Relaxed structures from a DFT study of Hf on Ga's site in InGaZnO4 (P2/m)

They can include metastable forms and reference structures, such as a clean host or a free molecule. Learned potentials proposed many of the starting structures, and made any amorphous part.

A periodic cell (Ga23HfIn24O96Zn24, charge +1), relaxed in HSE06:
168
Lattice="-9.4983 3.2922 -8.6329 -2.0037 -9.8765 8.6329 -7.7547 6.5843 8.6329" pbc="T T T"
O -11.445 4.937 -5.419
O -8.618 3.292 -5.296
In -7.623 1.646 -4.301
In -10.485 -0.025 -4.221
In -10.486 3.316 -4.222
O -6.632 -0.005 -3.315
O -12.404 3.3 -3.285
O -9.537 -1.671 -3.168
O -9.539 1.646 -3.16
Zn -12.443 -0.004 -1.293
Zn -6.684 -0.006 -1.327
Ga -3.793 1.637 -1.262
Zn -12.447 3.297 -1.295
Zn -6.684 3.286 -1.321
Zn -12.45 6.595 -1.322
Ga -15.318 8.232 -1.26
Ga -9.544 -1.656 -1.218
Ga -9.543 1.641 -1.215
Ga -9.55 4.948 -1.222
O -10.465 -3.299 -1.034
O -10.457 -0.009 -1.049
O -4.687 -0.025 -1.038
O -10.458 3.295 -1.043
O -7.698 -1.65 -0.922
O -13.469 1.647 -0.933
O -7.696 1.639 -0.923
O -13.47 4.949 -0.928
O -9.532 -4.927 0.932
O -9.536 -1.646 0.928
O -9.541 1.64 0.917
O -3.782 1.635 0.942
O -15.292 4.923 0.924
O -9.54 4.942 0.924
O -15.313 8.231 0.944
O -12.535 -3.262 1.049
O -6.794 -3.298 1.044
O -12.539 0.006 1.031
O -6.795 0.001 1.046
O -12.544 3.291 1.031
O -6.783 3.286 1.041
O -12.552 6.592 1.04
O -3.866 -1.646 1.062
O -0.996 0.093 1.071
Ga -13.456 -1.628 1.248
Ga -13.456 1.646 1.235
Ga -7.699 1.647 1.24
Ga -13.45 4.939 1.225
Ga -7.697 -4.939 1.25
Zn -10.556 -3.286 1.331
Ga -7.696 -1.647 1.252
Hf -1.939 -1.647 1.253
Zn -10.562 -0.004 1.325
Zn -10.561 3.29 1.293
Zn -10.506 -6.555 1.358
Zn -4.853 -3.33 1.36
Zn -4.854 0.038 1.36
Zn -16.256 6.555 1.357
O -7.702 -4.938 3.194
O -13.454 -1.639 3.192
O -7.698 -1.647 3.194
O -13.46 1.638 3.178
O -7.702 1.644 3.184
O -13.462 4.938 3.17
O -7.691 4.935 3.167
O -13.465 8.243 3.18
O -10.606 -3.294 3.317
O -4.849 -3.289 3.345
O -1.928 -1.646 3.278
O -10.611 -0.005 3.307
O -4.849 -0.001 3.346
O -16.355 3.292 3.318
O -10.606 3.28 3.277
O -4.847 3.289 3.31
O -16.37 6.585 3.338
O -10.607 6.595 3.276
In -9.622 4.938 4.231
In -6.754 -6.584 4.318
In -9.625 -4.934 4.325
In -3.88 -4.944 4.336
In -12.504 -3.28 4.324
In -6.758 -3.295 4.33
In -15.38 -1.643 4.313
In -9.63 -1.646 4.318
In -12.507 0.002 4.32
In -6.761 0.002 4.327
In -15.381 1.644 4.322
In -9.633 1.643 4.294
In -3.88 1.653 4.336
In -12.511 3.281 4.263
In -6.75 3.291 4.296
In -15.374 4.932 4.325
In -12.511 6.596 4.259
In -3.904 -1.646 4.394
O -8.651 -6.584 5.325
O -2.904 -6.598 5.321
O -14.404 -3.283 5.327
O -8.656 -3.289 5.324
O -2.905 -3.299 5.347
O -14.405 0 5.323
O -8.662 0.008 5.317
O -14.386 3.289 5.317
O -8.665 3.306 5.284
O -5.805 -8.246 5.429
O -5.81 -4.946 5.449
O -11.558 -1.638 5.445
O -17.312 1.636 5.442
O -11.556 1.661 5.43
O -5.817 1.656 5.446
O -11.55 4.938 5.363
O -11.547 -4.915 5.466
O -5.825 -1.646 5.461
Zn -8.686 3.255 7.235
Ga -11.584 4.938 7.238
Zn -8.684 6.621 7.235
Zn -2.943 -6.581 7.308
Zn -8.694 -3.293 7.311
Zn -14.449 0.004 7.309
Zn -8.699 -0.007 7.303
Zn -14.442 3.29 7.305
Ga -5.807 -4.946 7.393
Ga -11.557 -1.635 7.388
Ga -5.817 -1.648 7.409
Ga -17.307 1.646 7.385
Ga -5.815 1.647 7.388
Ga -11.551 1.655 7.371
O -6.706 -6.602 7.594
O -12.472 -3.281 7.603
O -6.718 -3.301 7.595
O -18.232 0 7.593
O -12.465 0.017 7.589
O -6.725 0.003 7.592
O -12.444 3.317 7.594
O -6.734 3.298 7.594
O -3.96 -8.237 7.703
O -9.707 -4.943 7.711
O -3.967 -4.945 7.705
O -15.485 -1.638 7.71
O -9.716 -1.649 7.699
O -15.466 1.65 7.697
O -9.714 1.65 7.701
O -9.75 4.938 7.699
O -5.796 -4.942 9.564
O -11.546 -1.633 9.556
O -5.799 -1.65 9.556
O -11.539 1.655 9.572
O -8.791 -3.297 9.672
O -14.547 0.003 9.669
O -8.789 -0.03 9.678
O -8.752 3.198 9.704
Ga -3.955 -8.16 9.908
Ga -9.695 -4.944 9.854
Zn -12.571 -3.281 9.92
Ga -9.707 -1.666 9.873
Ga -15.464 -1.639 9.863
Ga -9.708 1.574 9.906
Zn -6.812 -6.586 9.954
Zn -6.815 -3.297 9.953
Zn -12.57 0.003 9.953
Zn -6.812 -0.01 9.964
O -9.707 -1.65 11.819
O -9.702 1.647 11.846
O -6.854 -3.291 11.941
O -12.612 0.008 11.942
In -8.754 -3.295 12.93
In -11.636 -1.644 12.925
In -8.756 -0.011 12.957
O -10.668 -3.309 13.918
O -7.818 -4.939 14.067

A periodic cell (Ga23HfIn24O96Zn24, charge +1), relaxed in DD-r2SCAN (24.7% exact exchange):
168
Lattice="-9.4467 3.2725 -8.5453 -1.9887 -9.8174 8.5453 -7.7065 6.545 8.5453" pbc="T T T"
O -11.38 4.906 -5.365
O -8.572 3.272 -5.242
In -7.581 1.637 -4.255
In -10.426 -0.026 -4.17
In -10.427 3.298 -4.172
O -6.596 -0.005 -3.274
O -12.334 3.282 -3.243
O -9.483 -1.663 -3.129
O -9.484 1.636 -3.121
Zn -12.37 -0.004 -1.266
Zn -6.645 -0.004 -1.301
Zn -12.373 3.278 -1.269
Zn -6.645 3.268 -1.297
Zn -12.376 6.556 -1.298
Ga -9.491 -1.647 -1.196
Ga -9.49 1.632 -1.193
Ga -3.775 1.629 -1.239
Ga -9.496 4.92 -1.201
Ga -15.23 8.182 -1.236
O -10.405 -3.279 -1.016
O -10.396 -0.008 -1.033
O -4.663 -0.022 -1.02
O -10.397 3.276 -1.027
O -7.655 -1.639 -0.909
O -13.393 1.638 -0.923
O -7.654 1.63 -0.911
O -13.393 4.92 -0.916
O -9.474 -4.896 0.926
O -9.48 -1.634 0.923
O -9.485 1.631 0.913
O -3.759 1.626 0.936
O -15.2 4.891 0.92
O -9.483 4.912 0.922
O -15.222 8.182 0.938
O -6.755 -3.277 1.033
O -12.461 -3.241 1.039
O -3.845 -1.636 1.036
O -12.466 0.008 1.02
O -6.756 0.001 1.035
O -12.47 3.271 1.022
O -6.744 3.266 1.032
O -12.479 6.552 1.032
O -0.986 0.096 1.053
Ga -7.65 -4.909 1.234
Ga -13.377 -1.617 1.233
Ga -7.65 -1.637 1.236
Hf -1.923 -1.636 1.241
Ga -13.376 1.637 1.222
Ga -7.653 1.638 1.226
Ga -13.369 4.909 1.212
Zn -10.444 -6.515 1.339
Zn -10.496 -3.265 1.312
Zn -4.826 -3.31 1.339
Zn -10.502 -0.003 1.309
Zn -4.827 0.039 1.339
Zn -10.501 3.271 1.279
Zn -16.161 6.515 1.339
O -13.38 1.629 3.148
O -13.382 4.908 3.141
O -7.645 4.906 3.138
O -13.386 8.194 3.149
O -7.655 -4.909 3.162
O -13.374 -1.629 3.16
O -7.652 -1.637 3.162
O -7.656 1.634 3.153
O -10.544 3.261 3.247
O -10.544 6.555 3.245
O -10.543 -3.274 3.282
O -4.818 -3.267 3.309
O -1.917 -1.636 3.254
O -10.548 -0.005 3.275
O -4.818 -0.004 3.31
O -16.259 3.272 3.285
O -4.817 3.269 3.276
O -16.276 6.546 3.304
In -12.436 3.262 4.227
In -9.565 4.909 4.197
In -12.437 6.556 4.223
In -6.713 -6.544 4.278
In -9.568 -4.904 4.284
In -3.856 -4.914 4.294
In -12.43 -3.26 4.282
In -6.717 -3.275 4.288
In -15.289 -1.634 4.273
In -9.573 -1.636 4.279
In -12.433 0.002 4.281
In -6.72 0.002 4.285
In -15.29 1.634 4.283
In -9.576 1.633 4.256
In -3.855 1.642 4.294
In -6.709 3.271 4.257
In -15.283 4.903 4.285
In -3.88 -1.636 4.36
O -8.612 3.285 5.239
O -2.884 -6.558 5.274
O -8.599 -6.544 5.277
O -14.318 -3.263 5.279
O -8.603 -3.27 5.277
O -2.887 -3.282 5.302
O -14.32 0 5.277
O -8.609 0.007 5.271
O -14.302 3.269 5.271
O -11.484 4.909 5.32
O -5.77 -8.195 5.381
O -11.477 -4.883 5.417
O -5.775 -4.916 5.399
O -11.49 -1.629 5.396
O -5.792 -1.636 5.413
O -17.211 1.626 5.394
O -5.781 1.644 5.397
O -11.488 1.651 5.383
Zn -2.921 -6.539 7.245
Zn -8.639 -3.274 7.248
Zn -14.361 0.002 7.247
Zn -8.643 -0.009 7.241
Zn -8.63 3.233 7.177
Zn -14.354 3.27 7.243
Ga -11.518 4.909 7.184
Zn -8.629 6.583 7.177
Ga -5.773 -4.915 7.327
Ga -11.489 -1.626 7.323
Ga -5.783 -1.639 7.343
Ga -17.206 1.636 7.32
Ga -11.484 1.643 7.308
Ga -5.779 1.636 7.323
O -6.666 -6.56 7.525
O -12.397 -3.262 7.533
O -6.676 -3.281 7.525
O -18.122 -0.001 7.524
O -12.39 0.016 7.52
O -6.682 0.003 7.523
O -12.371 3.294 7.525
O -6.689 3.277 7.525
O -3.936 -8.184 7.629
O -9.65 -4.913 7.636
O -3.943 -4.914 7.63
O -15.392 -1.629 7.636
O -9.659 -1.641 7.624
O -15.375 1.64 7.623
O -9.656 1.637 7.628
O -9.688 4.908 7.616
O -5.758 -4.912 9.472
O -11.474 -1.624 9.465
O -5.76 -1.641 9.464
O -11.467 1.645 9.48
O -8.736 -3.278 9.575
O -14.459 0.003 9.572
O -8.734 -0.032 9.581
O -8.693 3.175 9.599
Ga -3.926 -8.109 9.802
Zn -6.771 -6.546 9.848
Ga -9.634 -4.914 9.755
Zn -12.496 -3.262 9.818
Zn -6.774 -3.278 9.849
Ga -9.646 -1.657 9.771
Ga -15.368 -1.63 9.762
Zn -12.495 0.003 9.847
Ga -9.645 1.563 9.801
Zn -6.77 -0.011 9.859
O -9.646 -1.64 11.701
O -9.639 1.639 11.725
O -6.809 -3.271 11.821
O -12.534 0.008 11.82
In -8.698 -3.276 12.803
In -11.564 -1.634 12.798
In -8.7 -0.012 12.828
O -10.6 -3.288 13.785
O -7.768 -4.91 13.932

A periodic cell (Ga23HfIn24O96Zn24, charge +1), relaxed in r2SCAN:
168
Lattice="-9.5138 3.2959 -8.5977 -2.0024 -9.8877 8.5977 -7.7605 6.5918 8.5977" pbc="T T T"
O -11.462 4.941 -5.401
O -8.632 3.295 -5.281
In -7.635 1.648 -4.28
In -10.501 -0.026 -4.197
In -10.502 3.321 -4.198
O -6.642 -0.005 -3.287
O -12.423 3.306 -3.255
O -9.549 -1.675 -3.145
O -9.551 1.648 -3.137
Zn -12.458 -0.004 -1.271
Zn -6.691 -0.005 -1.306
Zn -12.462 3.302 -1.274
Zn -6.692 3.291 -1.301
Zn -12.464 6.603 -1.303
Ga -9.559 -1.659 -1.2
Ga -9.558 1.643 -1.197
Ga -3.801 1.639 -1.24
Ga -9.564 4.955 -1.205
Ga -15.341 8.241 -1.239
O -10.484 -3.302 -1.015
O -10.475 -0.009 -1.034
O -4.699 -0.025 -1.017
O -10.476 3.299 -1.028
O -7.706 -1.651 -0.912
O -13.485 1.649 -0.925
O -7.704 1.641 -0.914
O -13.486 4.956 -0.919
O -9.545 -4.933 0.93
O -9.549 -1.647 0.927
O -9.554 1.641 0.917
O -3.789 1.639 0.937
O -15.313 4.928 0.923
O -9.553 4.947 0.925
O -15.332 8.24 0.94
O -12.544 -3.266 1.041
O -6.795 -3.301 1.034
O -3.865 -1.648 1.05
O -12.548 0.007 1.021
O -6.795 0 1.035
O -12.554 3.295 1.022
O -6.786 3.29 1.032
O -12.562 6.599 1.033
O -0.992 0.091 1.064
Ga -7.702 -4.945 1.237
Ga -13.47 -1.63 1.237
Ga -7.701 -1.649 1.24
Hf -1.934 -1.648 1.25
Ga -13.469 1.648 1.226
Ga -7.704 1.649 1.229
Ga -13.464 4.945 1.216
Zn -10.52 -6.564 1.344
Zn -10.57 -3.29 1.317
Zn -4.855 -3.332 1.342
Zn -10.575 -0.004 1.313
Zn -4.856 0.037 1.343
Zn -10.575 3.294 1.282
Zn -16.278 6.564 1.344
O -7.709 -4.944 3.178
O -13.469 -1.64 3.177
O -7.706 -1.649 3.178
O -13.475 1.639 3.164
O -7.709 1.645 3.168
O -13.478 4.944 3.156
O -7.699 4.941 3.153
O -13.481 8.253 3.165
O -10.617 -3.298 3.295
O -4.851 -3.29 3.322
O -1.93 -1.648 3.272
O -10.623 -0.005 3.288
O -4.851 -0.004 3.323
O -16.373 3.296 3.299
O -10.618 3.283 3.258
O -4.851 3.293 3.29
O -16.39 6.593 3.318
O -10.619 6.603 3.256
In -9.633 4.944 4.22
In -12.525 6.603 4.247
In -6.76 -6.591 4.306
In -9.635 -4.94 4.31
In -3.883 -4.949 4.32
In -12.518 -3.283 4.308
In -6.764 -3.299 4.313
In -15.398 -1.645 4.3
In -9.64 -1.648 4.304
In -12.52 0.002 4.308
In -6.766 0.002 4.311
In -15.398 1.646 4.309
In -9.643 1.644 4.28
In -3.882 1.654 4.321
In -12.524 3.285 4.251
In -6.756 3.295 4.282
In -15.391 4.938 4.312
In -3.906 -1.648 4.384
O -8.66 -6.59 5.317
O -2.905 -6.605 5.314
O -14.42 -3.286 5.319
O -8.664 -3.293 5.316
O -2.908 -3.305 5.342
O -14.421 0 5.317
O -8.67 0.008 5.309
O -14.402 3.293 5.311
O -8.673 3.309 5.274
O -5.809 -8.256 5.419
O -5.815 -4.951 5.436
O -11.57 -1.641 5.432
O -5.832 -1.647 5.448
O -17.332 1.637 5.431
O -11.567 1.664 5.42
O -5.822 1.657 5.433
O -11.564 4.944 5.352
O -11.557 -4.918 5.453
Zn -8.694 3.26 7.22
Ga -11.597 4.944 7.228
Zn -8.692 6.628 7.221
Zn -2.942 -6.587 7.292
Zn -8.7 -3.297 7.294
Zn -14.463 0.003 7.295
Zn -8.704 -0.007 7.288
Zn -14.455 3.294 7.291
Ga -5.814 -4.95 7.376
Ga -5.825 -1.65 7.391
Ga -11.571 -1.637 7.371
Ga -17.329 1.647 7.37
Ga -5.823 1.648 7.372
Ga -11.565 1.657 7.358
O -6.717 -6.608 7.575
O -12.49 -3.284 7.584
O -6.728 -3.304 7.576
O -18.258 0 7.578
O -12.482 0.017 7.57
O -6.735 0.003 7.574
O -12.461 3.321 7.581
O -6.745 3.301 7.578
O -3.959 -8.245 7.682
O -3.967 -4.95 7.68
O -9.714 -4.948 7.684
O -9.723 -1.651 7.673
O -15.499 -1.64 7.683
O -15.481 1.652 7.673
O -9.719 1.652 7.68
O -9.754 4.943 7.662
O -5.801 -4.948 9.527
O -5.804 -1.652 9.521
O -11.557 -1.634 9.52
O -11.552 1.655 9.533
O -8.792 -3.3 9.628
O -14.555 0.002 9.624
O -8.79 -0.03 9.634
O -8.753 3.204 9.662
Ga -9.7 -4.949 9.81
Ga -9.712 -1.668 9.826
Ga -15.475 -1.641 9.819
Ga -3.953 -8.17 9.858
Zn -6.818 -6.593 9.906
Zn -12.583 -3.284 9.874
Zn -6.821 -3.301 9.906
Zn -12.583 0.003 9.905
Zn -6.817 -0.01 9.917
Ga -9.712 1.577 9.856
O -9.714 -1.652 11.769
O -9.708 1.651 11.794
O -6.856 -3.294 11.887
O -12.623 0.008 11.886
In -8.759 -3.299 12.881
In -11.645 -1.646 12.876
In -8.762 -0.012 12.906
O -10.676 -3.312 13.873
O -7.823 -4.945 14.021
